Relaxed structures from a DFT study of randomly placed Al vacancies in Ni5Al3 (Cmmm); 6.2 per 100 lattice sites, or 17% of the Al sites

They can include metastable forms, forms that only their symmetry keeps from distorting, and reference structures, such as a clean host or a free molecule. Many lattices were held, and may come from another functional. Learned potentials proposed many of the starting structures, and made any amorphous part.

A periodic cell (60 Al and 120 Ni atoms), relaxed in PBEsol with the lattice free:
180
Lattice="6.3228 7.4255 -7.3858 -9.4915 3.7079 -7.3965 -3.1555 11.1429 7.3956" pbc="T T T"
Al -3.227 12.825 -12.894
Ni -1.7 9.264 -11.158
Ni -4.687 9.293 -11.117
Ni 1.537 9.272 -11.086
Al -0.087 11.145 -11.098
Ni -3.187 11.16 -11.07
Ni -6.292 7.442 -11.028
Ni -4.859 12.974 -11.022
Ni -1.651 13.061 -11.045
Al -3.372 14.908 -10.994
Al -0.096 9.062 -9.259
Ni -5.05 18.576 -9.334
Al -6.306 9.066 -9.224
Al -3.164 9.444 -9.209
Ni -4.855 11.112 -9.228
Ni 1.387 11.142 -9.242
Ni -1.493 11.181 -9.232
Al -3.262 12.866 -9.185
Ni -4.965 14.838 -9.183
Ni -1.787 14.889 -9.202
Ni -4.526 7.418 -9.094
Ni -1.844 7.382 -9.13
Ni -7.943 5.578 -7.381
Ni -4.721 5.611 -7.355
Ni -6.373 7.447 -7.361
Ni 0.022 7.407 -7.415
Al 3.189 7.41 -7.413
Ni -7.985 9.296 -7.367
Ni -4.704 9.255 -7.365
Ni -1.628 9.264 -7.378
Ni 1.581 9.287 -7.433
Al -6.345 11.133 -7.442
Al -0.079 11.159 -7.379
Ni -7.875 12.948 -7.41
Ni -4.833 12.986 -7.356
Ni -4.94 16.699 -7.444
Ni -3.275 18.527 -7.409
Ni -3.185 11.182 -7.341
Ni -1.662 13.05 -7.329
Ni -6.421 14.81 -7.272
Al -3.307 14.891 -7.326
Ni -1.674 16.696 -7.349
Al -6.336 18.64 -7.269
Ni -4.816 20.451 -7.324
Ni -1.764 7.429 -5.701
Ni -7.881 3.68 -5.559
Al 0.022 5.705 -5.593
Ni -4.533 7.427 -5.604
Ni 1.745 7.403 -5.563
Al 0.01 9.105 -5.555
Al 3.197 9.433 -5.577
Ni 1.481 11.151 -5.628
Al 3.214 12.847 -5.59
Ni -1.724 14.844 -5.564
Ni -8.032 18.303 -5.552
Al -3.206 20.227 -5.553
Ni -4.908 3.734 -5.527
Al -3.125 5.391 -5.545
Al 3.184 5.376 -5.523
Al -6.368 5.796 -5.537
Ni 4.661 7.349 -5.528
Ni -8.146 7.46 -5.47
Al -6.318 9.101 -5.534
Al -9.586 9.508 -5.475
Al -3.158 9.487 -5.534
Ni -7.765 11.112 -5.515
Ni -4.869 11.213 -5.512
Ni -1.479 11.243 -5.486
Al -6.416 13.203 -5.469
Al 0.066 13.237 -5.52
Ni -4.682 14.827 -5.494
Al -6.384 16.468 -5.491
Al 0.008 16.507 -5.546
Ni -4.721 18.345 -5.505
Ni -1.629 18.436 -5.54
Ni -8.227 14.917 -5.251
Al 0.177 3.485 -3.895
Ni 0.001 7.428 -3.759
Ni 3.157 11.146 -3.775
Al -6.392 18.538 -3.769
Ni -3.179 3.718 -3.707
Ni -1.417 5.494 -3.681
Ni 1.495 5.527 -3.68
Ni -4.758 5.583 -3.693
Ni -6.32 7.449 -3.686
Al -3.049 7.413 -3.719
Ni -7.941 9.273 -3.653
Ni -4.72 9.286 -3.668
Ni -1.522 9.341 -3.695
Ni 1.649 9.276 -3.706
Ni -9.515 11.136 -3.656
Ni -3.162 11.183 -3.689
Al 0.161 11.204 -3.691
Ni -4.758 12.991 -3.651
Ni -1.567 12.987 -3.706
Ni 1.784 13.095 -3.664
Al -3.173 14.808 -3.745
Ni 0.024 14.869 -3.71
Ni -8.01 16.664 -3.659
Ni -4.728 16.676 -3.683
Ni -1.651 16.7 -3.724
Al 3.109 7.403 -3.611
Al -6.346 11.201 -3.616
Ni -7.951 13.016 -3.588
Ni 4.519 13.093 -3.587
Ni -6.329 14.822 -3.623
Ni -3.217 18.549 -3.646
Ni -1.328 3.687 -1.974
Ni -10.802 14.869 -1.972
Ni 1.897 14.872 -1.991
Al 0.092 1.642 -1.934
Al -3.133 2.068 -1.902
Ni 1.419 3.743 -1.878
Al -3.098 5.36 -1.889
Ni -4.549 7.437 -1.857
Ni -1.557 7.369 -1.865
Al 0.104 9.144 -1.862
Ni 1.729 11.138 -1.867
Al 0.109 13.204 -1.897
Ni -8.089 14.784 -1.916
Ni -1.722 14.844 -1.851
Al 0.072 16.492 -1.901
Ni -1.415 18.56 -1.874
Ni 1.44 18.591 -1.896
Al -6.364 5.801 -1.82
Ni 1.492 7.205 -1.826
Al -6.332 9.103 -1.801
Al -9.622 9.476 -1.822
Al -3.096 9.515 -1.842
Ni -7.827 11.112 -1.809
Ni -4.868 11.138 -1.804
Ni -1.34 11.168 -1.846
Al -9.581 12.776 -1.819
Al -3.127 12.801 -1.819
Ni -4.628 14.767 -1.805
Al -6.356 16.496 -1.843
Al -9.473 16.916 -1.809
Al -3.19 16.86 -1.824
Ni -1.543 1.852 -0.055
Ni -3.115 3.717 -0.064
Al 0.011 3.743 -0.05
Ni -1.496 5.578 -0.077
Ni 1.758 13.038 -0.128
Ni 0.123 14.838 -0.112
Ni -4.705 5.588 -0.036
Ni -6.294 7.449 0.013
Al -3.052 7.46 -0.001
Ni -4.675 9.312 0.015
Ni -1.489 9.364 -0.012
Al -6.37 11.145 0.017
Ni -3.088 11.226 0.034
Al 0.21 11.217 0.038
Ni -7.935 12.977 -0.041
Ni -4.81 12.979 -0.022
Ni -1.421 12.972 0.007
Ni -6.381 14.824 -0.034
Al -9.492 14.871 -0.005
Ni -4.756 16.67 0.001
Ni -1.535 16.662 -0.026
Ni 1.636 16.742 0.022
Ni -0.029 7.45 0.075
Al -3.114 14.71 0.104
Ni -1.429 3.714 1.799
Al -3.067 9.542 1.848
Ni -4.781 11.228 1.808
Al -6.391 13.149 1.821
Ni -1.383 14.645 1.77
Ni -4.66 14.807 1.848
Ni -4.477 7.472 1.919
Al 0.027 9.141 1.911
Ni -1.352 11.25 1.866
Ni -1.803 7.492 2.015
Ni -4.647 9.293 3.641
Al -6.329 11.103 3.616
Ni -3.107 11.228 3.627
Ni -1.281 12.867 3.579
Ni -4.749 12.978 3.617
Ni -1.55 9.349 3.696
Al -3.12 9.535 5.497
Ni -3.151 11.153 7.367

A periodic cell (60 Al and 120 Ni atoms), relaxed in PBEsol with the lattice free:
180
Lattice="-0.004 -0.0087 -11.1081 -12.675 -0.0096 -0.0046 0.0109 14.7556 0.0115" pbc="T T T"
Ni -1.662 1.82 -11.074
Ni -7.818 1.865 -11.095
Ni -9.519 3.637 -11.091
Al -0.035 3.677 -11.097
Ni -7.791 5.405 -11.06
Ni -11.099 5.496 -11.095
Ni -1.65 5.535 -11.068
Ni -6.161 7.214 -11.094
Al -9.409 7.305 -11.062
Ni -3.391 7.28 -11.094
Ni -0.032 7.335 -11.088
Ni -11.079 9.144 -11.077
Ni -1.633 9.133 -11.085
Ni -9.52 11.029 -11.082
Al -0.003 11.009 -11.071
Ni -7.901 12.821 -11.064
Ni -11.078 12.871 -11.061
Ni -1.613 12.875 -11.091
Al -9.457 14.684 -11.059
Ni -6.327 14.705 -11.094
Al -3.272 14.729 -11.06
Ni -0.054 14.726 -11.077
Al -5.558 4.432 -10.493
Ni -3.453 5.365 -9.441
Ni -4.997 11.038 -9.383
Ni -10.974 -0.017 -9.256
Al -9.482 2.015 -9.26
Al -3.382 2.106 -9.258
Ni -7.599 3.642 -9.294
Ni -1.568 3.732 -9.286
Ni -7.866 7.203 -9.263
Al -3.265 9.296 -9.292
Al -9.441 9.385 -9.254
Ni -1.488 10.999 -9.253
Ni -7.767 11.116 -9.294
Al -3.223 12.666 -9.272
Al -6.274 1.565 -9.193
Al -0.101 1.62 -9.216
Ni -11.311 3.646 -9.199
Al -9.457 5.24 -9.247
Al -0.065 5.725 -9.222
Ni -10.938 7.322 -9.244
Ni -1.886 7.308 -9.221
Al -0.055 8.966 -9.224
Al -6.367 9.076 -9.244
Ni -11.199 11.08 -9.222
Al -6.309 13.079 -9.216
Al -0.06 13.092 -9.196
Ni -8.051 14.718 -9.223
Ni -1.913 -0.01 -9.121
Ni -4.703 7.347 -9.129
Ni -4.526 14.726 -9.102
Al -5.894 3.685 -7.585
Ni -3.312 3.732 -7.522
Ni -7.746 5.42 -7.471
Ni -1.816 5.592 -7.485
Ni -3.242 11.011 -7.467
Ni -11.135 1.831 -7.382
Ni -7.856 1.835 -7.42
Ni -1.811 1.829 -7.425
Ni -9.48 3.643 -7.42
Al -0.2 3.676 -7.354
Ni -11.13 5.476 -7.383
Ni -4.611 5.742 -7.426
Al -9.411 7.303 -7.442
Ni -0.057 7.339 -7.393
Ni -6.346 7.367 -7.356
Ni -1.692 9.15 -7.408
Ni -11.079 9.18 -7.414
Ni -7.889 9.244 -7.388
Ni -4.776 9.18 -7.395
Al -0.076 11.047 -7.36
Ni -9.499 11.096 -7.444
Ni -11.079 12.865 -7.389
Ni -7.962 12.868 -7.397
Ni -1.752 12.878 -7.392
Al -9.504 14.656 -7.376
Ni -6.32 14.656 -7.369
Ni -0.062 14.744 -7.412
Al -6.241 11.189 -7.326
Ni -4.58 12.978 -7.346
Ni -4.383 1.532 -7.137
Ni -2.098 14.728 -5.938
Ni -7.622 3.629 -5.66
Ni -11.022 -0.011 -5.57
Al -6.254 1.567 -5.598
Al -0.195 1.558 -5.582
Al -9.465 1.989 -5.581
Ni -1.794 3.52 -5.557
Ni -11.278 3.659 -5.567
Al -9.433 5.261 -5.601
Al -6.217 5.664 -5.582
Al -0.178 5.712 -5.567
Ni -10.944 7.306 -5.591
Ni -1.876 7.401 -5.561
Al -0.051 9.006 -5.568
Al -6.325 9.098 -5.553
Al -9.49 9.401 -5.576
Al -3.233 9.38 -5.558
Ni -11.146 11.124 -5.57
Ni -7.891 11.175 -5.565
Ni -1.663 11.153 -5.56
Al -0.125 13.146 -5.589
Ni -7.959 14.615 -5.56
Ni -4.696 3.535 -5.526
Al -3.216 5.423 -5.549
Ni -8.043 7.333 -5.547
Ni -4.555 7.413 -5.48
Ni -4.713 11.248 -5.522
Ni -4.756 14.404 -5.538
Ni -4.654 1.754 -3.79
Al -0.19 3.691 -3.768
Al -0.058 11.016 -3.771
Al -6.337 11.097 -3.751
Ni -11.107 12.876 -3.755
Ni -7.935 12.887 -3.759
Al -9.509 14.688 -3.767
Al -3.14 14.652 -3.849
Ni -11.148 1.834 -3.745
Ni -7.882 1.808 -3.739
Ni -1.754 1.817 -3.734
Ni -9.468 3.641 -3.729
Al -6.243 3.647 -3.718
Ni -11.122 5.463 -3.748
Ni -7.863 5.471 -3.725
Ni -4.692 5.568 -3.677
Al -9.508 7.314 -3.713
Ni -0.026 7.345 -3.718
Ni -6.346 7.362 -3.738
Ni -1.68 9.138 -3.707
Ni -11.086 9.181 -3.725
Ni -7.925 9.203 -3.706
Ni -4.761 9.225 -3.717
Ni -9.504 11.068 -3.699
Ni -1.639 12.838 -3.712
Ni -4.751 12.86 -3.692
Ni -6.323 14.673 -3.718
Ni -0.094 14.734 -3.711
Ni -3.234 3.7 -3.592
Ni -1.774 5.617 -3.649
Ni -3.2 11.029 -3.638
Ni -4.537 7.421 -2.075
Ni -10.934 -0.003 -1.854
Ni -8.102 -0.005 -1.874
Al -6.305 1.584 -1.909
Al -0.097 1.616 -1.88
Ni -11.314 3.656 -1.912
Al -0.056 5.743 -1.865
Ni -8.061 7.309 -1.856
Ni -1.844 7.364 -1.863
Al -6.334 8.973 -1.856
Al -0.03 8.957 -1.857
Ni -11.285 11.018 -1.875
Al 0.001 13.089 -1.857
Ni -4.577 14.687 -1.896
Al -9.482 2.049 -1.85
Al -3.233 1.999 -1.829
Ni -1.504 3.712 -1.82
Al -9.463 5.241 -1.841
Al -6.265 5.723 -1.842
Ni -10.9 7.319 -1.823
Al -9.484 9.413 -1.831
Al -3.211 9.378 -1.8
Ni -1.42 11.021 -1.836
Al -3.214 12.645 -1.831
Al -9.486 12.665 -1.848
Al -6.381 13.06 -1.843
Ni -1.822 14.699 -1.836
Ni -7.632 3.654 -1.747
Ni -4.988 3.661 -1.738
Al -3.317 5.412 -1.675
Ni -7.696 11.017 -1.749
Ni -5.017 11.031 -1.728
Ni -11.139 1.814 -0.003
Ni -4.882 1.885 -0.004
Ni -3.231 3.692 0.003
Ni -7.825 9.185 0.005
Ni -4.865 9.24 -0.001
Ni -3.179 11.019 0.008
Ni -4.823 12.833 -0.001

A periodic cell (60 Al and 120 Ni atoms), relaxed in PBEsol with the lattice free:
180
Lattice="9.6136 -3.6889 7.3528 -9.6129 -3.6941 7.3494 3.2003 -11.0743 -7.351" pbc="T T T"
Ni 1.417 -11.088 -5.523
Al 3.162 -9.406 -5.524
Ni 3.18 -11.087 -3.672
Ni 1.569 -9.235 -3.678
Ni 4.779 -9.214 -3.664
Al 3.152 -7.359 -3.686
Al -0.021 -11.159 -3.643
Al 6.376 -13.124 -1.834
Al -3.238 -12.762 -1.843
Al 3.218 -12.744 -1.82
Ni -1.463 -11.112 -1.818
Ni 1.437 -11.112 -1.822
Ni 7.869 -11.088 -1.846
Ni 4.959 -11.036 -1.836
Al 3.13 -9.423 -1.798
Al 0.005 -9.07 -1.823
Ni 1.717 -7.358 -1.833
Ni 4.606 -7.365 -1.813
Al -0.014 -5.633 -1.785
Ni 1.334 -3.602 -1.671
Ni 1.573 -12.97 -0.05
Ni -0.025 -14.756 -0.011
Ni -1.58 -12.958 -0.046
Ni 8.06 -12.957 -0.021
Ni -4.823 -12.903 0.009
Ni 4.783 -12.915 0.022
Ni 11.209 -12.934 -0.02
Ni -3.171 -11.069 0.009
Al 0.006 -11.128 0.044
Ni 3.152 -11.066 0.025
Al 6.437 -11.083 0.02
Ni 4.792 -9.217 0.017
Al 3.123 -7.37 0.047
Ni 0.008 -7.343 0.004
Ni -1.613 -5.481 -0.039
Ni 1.589 -5.474 0.029
Ni 4.802 -5.548 0.012
Ni 1.533 -1.88 -0.016
Ni 0.004 -0.022 0.002
Ni -1.505 -9.221 0.066
Ni 1.497 -9.226 0.098
Ni 1.811 -14.771 1.71
Ni 4.588 -14.742 1.718
Ni -1.367 -3.69 1.736
Ni -1.739 -14.762 1.819
Ni 8.232 -14.793 1.782
Al -3.154 -12.713 1.818
Al 3.128 -12.701 1.806
Al 9.618 -12.745 1.815
Ni -4.969 -11.072 1.828
Al -3.18 -9.427 1.809
Ni -4.646 -7.376 1.824
Ni -1.633 -7.443 1.808
Al 0.005 -5.654 1.792
Al -3.176 -5.306 1.807
Ni 1.481 -3.617 1.762
Al -0.029 -1.678 1.807
Ni -4.699 -14.744 1.851
Al 0.037 -13.109 1.868
Al 6.423 -13.116 1.851
Ni 4.964 -11.071 1.855
Ni 7.939 -11.012 1.857
Al 3.186 -9.44 1.891
Al 6.426 -9.017 1.879
Ni 1.624 -7.447 1.881
Ni 4.649 -7.384 1.868
Al 6.436 -5.747 1.904
Al 3.183 -5.354 1.88
Ni -1.362 -11.068 1.975
Ni 1.345 -11.032 1.998
Ni 4.799 -16.582 3.633
Al -3.189 -14.781 3.636
Ni 6.421 -14.77 3.648
Ni -1.464 -9.279 3.599
Ni 11.122 -9.204 3.643
Al -3.121 -7.419 3.631
Ni 4.774 -1.874 3.649
Ni 1.639 -1.834 3.63
Ni 0.017 -14.77 3.661
Al 3.186 -14.676 3.66
Ni -1.573 -12.904 3.673
Ni 1.604 -12.867 3.707
Ni 4.799 -12.897 3.685
Ni 8.033 -12.921 3.668
Ni -3.218 -11.067 3.663
Ni 3.22 -11.069 3.69
Ni 9.61 -11.049 3.672
Ni 1.503 -9.27 3.65
Ni -4.831 -9.221 3.674
Ni 8.052 -9.225 3.678
Ni -6.451 -7.367 3.677
Ni 0.007 -7.381 3.707
Al 3.139 -7.413 3.734
Ni -4.792 -5.55 3.652
Ni 4.81 -5.58 3.738
Ni -1.575 -5.525 3.665
Ni 1.567 -5.536 3.708
Ni -3.188 -3.687 3.667
Al 0.025 -3.666 3.682
Ni 3.159 -3.699 3.678
Ni -4.799 -1.89 3.67
Ni -1.629 -1.873 3.701
Al 6.409 -11.005 3.766
Ni 4.84 -9.191 3.756
Ni 6.434 -7.381 3.757
Al 9.579 -7.343 3.765
Ni 8.041 -5.533 3.8
Al 6.416 -3.762 3.751
Ni -1.347 -11.074 5.379
Ni 1.484 -11.128 5.43
Al 3.229 -16.759 5.499
Al 0.018 -16.465 5.481
Ni 1.724 -14.774 5.489
Ni 4.687 -14.733 5.495
Al 0.011 -13.094 5.485
Al 6.461 -13.093 5.541
Al -3.163 -12.689 5.525
Ni 4.79 -11.213 5.525
Ni 7.952 -11.07 5.518
Al -3.149 -9.461 5.476
Al 3.182 -9.38 5.534
Al 0.031 -9.063 5.501
Al -6.501 -8.958 5.514
Ni -4.621 -7.411 5.479
Ni -1.754 -7.385 5.524
Al -6.405 -5.745 5.519
Al -3.207 -5.343 5.52
Ni 4.897 -3.706 5.509
Ni -4.891 -3.634 5.493
Ni 4.748 -7.386 5.561
Ni 7.99 -7.442 5.552
Al -0.023 -5.682 5.564
Al 3.187 -5.384 5.553
Ni 1.392 -3.685 5.644
Ni -1.493 -3.629 5.563
Ni 1.778 -7.369 5.679
Ni 8.189 -5.668 7.17
Al 6.509 -3.895 7.206
Ni 0.007 -14.758 7.336
Al 3.175 -14.688 7.306
Ni 1.569 -12.913 7.347
Ni 4.792 -12.9 7.334
Al 0.023 -11.097 7.337
Ni 3.168 -11.084 7.326
Al 6.416 -10.979 7.276
Ni 1.589 -9.218 7.349
Ni 4.808 -9.186 7.303
Ni 6.417 -7.367 7.31
Ni 4.808 -5.605 7.297
Ni -1.545 -12.933 7.388
Ni -3.182 -11.081 7.359
Ni -1.599 -9.238 7.355
Ni -6.386 -7.35 7.38
Al -3.218 -7.385 7.378
Ni -0.038 -7.375 7.358
Ni -4.827 -5.545 7.382
Ni -1.607 -5.501 7.352
Ni 1.585 -5.511 7.352
Al -6.457 -3.773 7.362
Ni 3.223 -3.697 7.359
Ni 1.826 -7.377 9.022
Al 3.186 -9.421 9.136
Ni 4.602 -7.4 9.095
Al 6.456 -5.792 9.125
Al 0.019 -5.713 9.142
Al 3.231 -5.356 9.132
Ni 1.653 -14.68 9.171
Al 3.173 -12.695 9.18
Ni -1.422 -11.093 9.198
Ni 1.41 -11.073 9.221
Al -0.005 -9.037 9.213
Ni -1.76 -7.379 9.217
Ni -4.72 -7.334 9.228
Al -3.2 -5.33 9.197
Ni 0.046 -7.381 10.979
Al 3.166 -7.397 11.001
Ni -1.564 -5.541 10.999
Ni 1.561 -9.225 11.068
Ni -1.543 -7.455 12.817
Ni 1.632 -7.471 12.857
